Relaxed structures: Fm-3m BaSe(100) on P21/c HfO2(11-1)

4 cells of BaSe(100) on 2 of HfO2(11-1), with [001] along [101]; the film is strained by +1.7% and −1.9% in the plane and +0.3% along its normal. The learned potential PET-MAD placed the film on the substrate, for up to three pairs of terminations. DFT then relaxed up to 6 Å on each side of the interface, with the rest of the substrate held and the rest of the film rigid, and the same atoms of each slab alone.

The interface (24 Ba, 48 Hf, 96 O and 24 Se atoms), relaxed in r2SCAN+rVV10:
192
Lattice="6.7011 0 0 -0.268 13.0119 0 0 0 50.4" pbc="T T F"
O 4.355 2.137 6.809
O 0.871 8.643 6.809
O 1.393 1.304 7.255
O 4.61 7.81 7.255
O 6.086 4.485 7.354
O 2.601 10.991 7.354
Hf 6.097 2.254 7.704
Hf 2.613 8.76 7.704
O 5.948 0.157 7.759
O 2.463 6.662 7.759
O 3.078 4.288 7.917
O 6.294 10.794 7.917
Hf 4.458 5.872 7.978
Hf 0.974 12.378 7.978
Hf 2.988 2.244 8.24
Hf 6.205 8.75 8.24
Hf 1.156 5.16 8.265
Hf 4.373 11.666 8.265
O 3.2 0.106 8.763
O 6.416 6.612 8.763
O 1.008 3.191 8.967
O 4.224 9.697 8.967
O 4.912 2.403 9.299
O 1.428 8.909 9.299
O 4.22 6.134 9.94
O 0.735 12.64 9.94
O 1.455 5.437 10.322
O 4.672 11.943 10.322
O 2.738 2.02 10.54
O 5.955 8.526 10.54
Hf 6.169 6.36 10.864
Hf 2.684 12.866 10.864
O 5.993 4.32 11.018
O 2.509 10.826 11.018
Hf 1.229 3.392 11.103
Hf 4.445 9.898 11.103
Hf 4.686 2.76 11.292
Hf 1.202 9.266 11.292
O 6.627 1.845 11.406
O 3.143 8.351 11.406
Hf 2.943 6.339 11.569
Hf 6.16 12.845 11.569
O 3.189 4.167 11.868
O 6.406 10.673 11.868
O 4.451 0.744 12.077
O 0.967 7.249 12.077
O 4.879 6.458 12.447
O 1.394 12.964 12.447
O 1.018 3.814 13.116
O 4.235 10.32 13.116
O 4.93 3.023 13.487
O 1.446 9.529 13.487
O 2.709 6.116 13.696
O 5.926 12.622 13.696
Hf 2.956 3.932 14.005
Hf 6.173 10.438 14.005
O 2.761 1.908 14.146
O 5.977 8.414 14.146
Hf 4.698 1.02 14.265
Hf 1.214 7.525 14.265
Hf 1.467 0.35 14.437
Hf 4.683 6.856 14.437
O -0.08 5.967 14.556
O 3.136 12.473 14.556
Hf 6.426 3.943 14.697
Hf 2.941 10.449 14.697
O -0.029 1.759 15.006
O 3.188 8.265 15.006
O 4.452 4.853 15.215
O 0.967 11.358 15.215
O 1.662 4.062 15.585
O 4.879 10.568 15.585
O 4.503 1.417 16.255
O 1.018 7.923 16.255
O 1.714 0.626 16.625
O 4.93 7.132 16.625
O 6.194 3.72 16.834
O 2.709 10.225 16.834
Hf 6.441 1.535 17.143
Hf 2.956 8.041 17.143
O 2.761 6.017 17.284
O 5.977 12.523 17.284
Hf 4.698 5.129 17.403
Hf 1.214 11.635 17.403
Hf 1.467 4.459 17.575
Hf 4.683 10.965 17.575
O 3.404 3.57 17.694
O -0.08 10.076 17.694
Hf 3.209 1.546 17.835
Hf 6.426 8.052 17.835
O -0.029 5.868 18.145
O 3.188 12.374 18.145
O 1.235 2.456 18.353
O 4.452 8.962 18.353
O 5.147 1.665 18.724
O 1.662 8.171 18.724
O 4.503 5.526 19.393
O 1.018 12.032 19.393
O 4.908 11.234 19.745
O 1.707 4.758 19.804
O 2.973 1.334 19.971
O 6.194 7.809 19.979
Hf 6.425 5.646 20.316
Hf 2.951 12.158 20.253
O 6.242 3.635 20.444
Hf 4.696 9.223 20.531
O 2.741 10.144 20.456
Hf 1.466 2.732 20.576
Hf 4.95 2.077 20.721
Hf 1.445 8.589 20.725
O 0.168 1.17 20.776
O 3.38 7.671 20.821
Hf 6.398 12.15 20.938
Hf 3.245 5.651 21.013
O 3.443 3.471 21.3
O -0.063 9.969 21.269
O 4.712 0.052 21.476
O 1.229 6.553 21.572
O 1.632 12.44 21.8
O 5.179 5.807 21.968
O 4.48 9.544 22.513
O 1.271 3.015 22.605
O 5.204 2.211 22.848
O 1.624 8.84 22.885
O 6.172 11.87 23.017
O 2.981 5.393 23.137
Hf 3.277 3.227 23.456
Hf 6.36 9.735 23.547
Hf 5.017 0.291 23.579
Hf 1.5 6.839 23.617
O 3.399 11.77 23.658
Hf 1.485 12.655 23.74
O 6.241 7.682 23.819
O 3.143 1.202 23.986
Hf 4.893 6.099 24.048
Hf 3.189 9.791 24.025
Hf 0.164 3.138 24.343
O 0.176 0.92 24.437
O 0.271 5.38 24.419
O 3.291 7.594 24.428
O 4.879 4.036 24.489
O 1.232 10.795 24.547
O 2.043 3.459 25.021
O 4.972 9.912 24.994
Ba 3.572 2.523 27.013
Se 4.248 5.779 27.045
Se 3.568 12.322 26.964
Ba 0.204 12.028 27.051
Se 0.089 2.438 27.179
Ba 0.821 5.592 27.179
Se 0.884 8.778 27.178
Ba 4.185 8.881 27.274
Se 0.343 12.148 30.325
Ba 3.69 12.214 30.332
Ba 0.484 2.392 30.391
Se 3.811 2.444 30.376
Se 0.636 5.64 30.429
Ba 3.991 5.669 30.398
Ba 0.606 8.897 30.417
Se 3.953 8.947 30.477
Se 0.612 2.412 33.699
Ba 3.963 2.412 33.699
Ba 0.545 5.665 33.699
Se 3.896 5.665 33.699
Se 0.478 8.918 33.699
Ba 3.829 8.918 33.699
Ba 0.411 12.171 33.699
Se 3.762 12.171 33.699
Ba 0.612 2.412 37.013
Se 3.963 2.412 37.013
Se 0.545 5.665 37.013
Ba 3.896 5.665 37.013
Ba 0.478 8.918 37.013
Se 3.829 8.918 37.013
Se 0.411 12.171 37.013
Ba 3.762 12.171 37.013
Se 0.613 2.415 40.327
Ba 3.968 2.415 40.333
Ba 0.55 5.668 40.333
Se 3.896 5.668 40.327
Se 0.479 8.921 40.327
Ba 3.834 8.921 40.333
Ba 0.416 12.174 40.333
Se 3.762 12.174 40.327
Ba 0.615 2.414 43.563
Se 3.965 2.415 43.586
Se 0.548 5.668 43.586
Ba 3.898 5.667 43.563
Ba 0.481 8.92 43.563
Se 3.831 8.921 43.586
Se 0.414 12.174 43.586
Ba 3.764 12.173 43.563

The strained slab of Fm-3m BaSe(100) alone (24 Ba and 24 Se atoms), relaxed in r2SCAN+rVV10:
48
Lattice="6.7011 0 0 -0.268 13.0119 0 0 0 30.24" pbc="T T F"
Se 0.61 2.393 6.89
Ba 3.96 2.393 6.913
Ba 0.543 5.646 6.913
Se 3.894 5.646 6.89
Se 0.476 8.899 6.89
Ba 3.826 8.899 6.913
Ba 0.409 12.152 6.913
Se 3.76 12.152 6.89
Ba 0.608 2.393 10.143
Se 3.958 2.393 10.149
Se 0.541 5.646 10.149
Ba 3.892 5.646 10.143
Ba 0.474 8.899 10.143
Se 3.824 8.899 10.149
Se 0.407 12.152 10.149
Ba 3.758 12.152 10.143
Se 0.607 2.391 13.463
Ba 3.957 2.391 13.463
Ba 0.54 5.644 13.463
Se 3.891 5.644 13.463
Se 0.473 8.897 13.463
Ba 3.824 8.897 13.463
Ba 0.406 12.15 13.463
Se 3.757 12.15 13.463
Ba 0.607 2.391 16.777
Se 3.957 2.391 16.777
Se 0.54 5.644 16.777
Ba 3.891 5.644 16.777
Ba 0.473 8.897 16.777
Se 3.824 8.897 16.777
Se 0.406 12.15 16.777
Ba 3.757 12.15 16.777
Se 0.607 2.394 20.091
Ba 3.963 2.394 20.097
Ba 0.545 5.647 20.097
Se 3.891 5.647 20.091
Se 0.473 8.9 20.091
Ba 3.829 8.9 20.097
Ba 0.411 12.153 20.097
Se 3.757 12.153 20.091
Ba 0.61 2.393 23.327
Se 3.96 2.394 23.35
Se 0.543 5.647 23.35
Ba 3.893 5.646 23.327
Ba 0.475 8.899 23.327
Se 3.826 8.9 23.35
Se 0.409 12.153 23.35
Ba 3.759 12.152 23.327
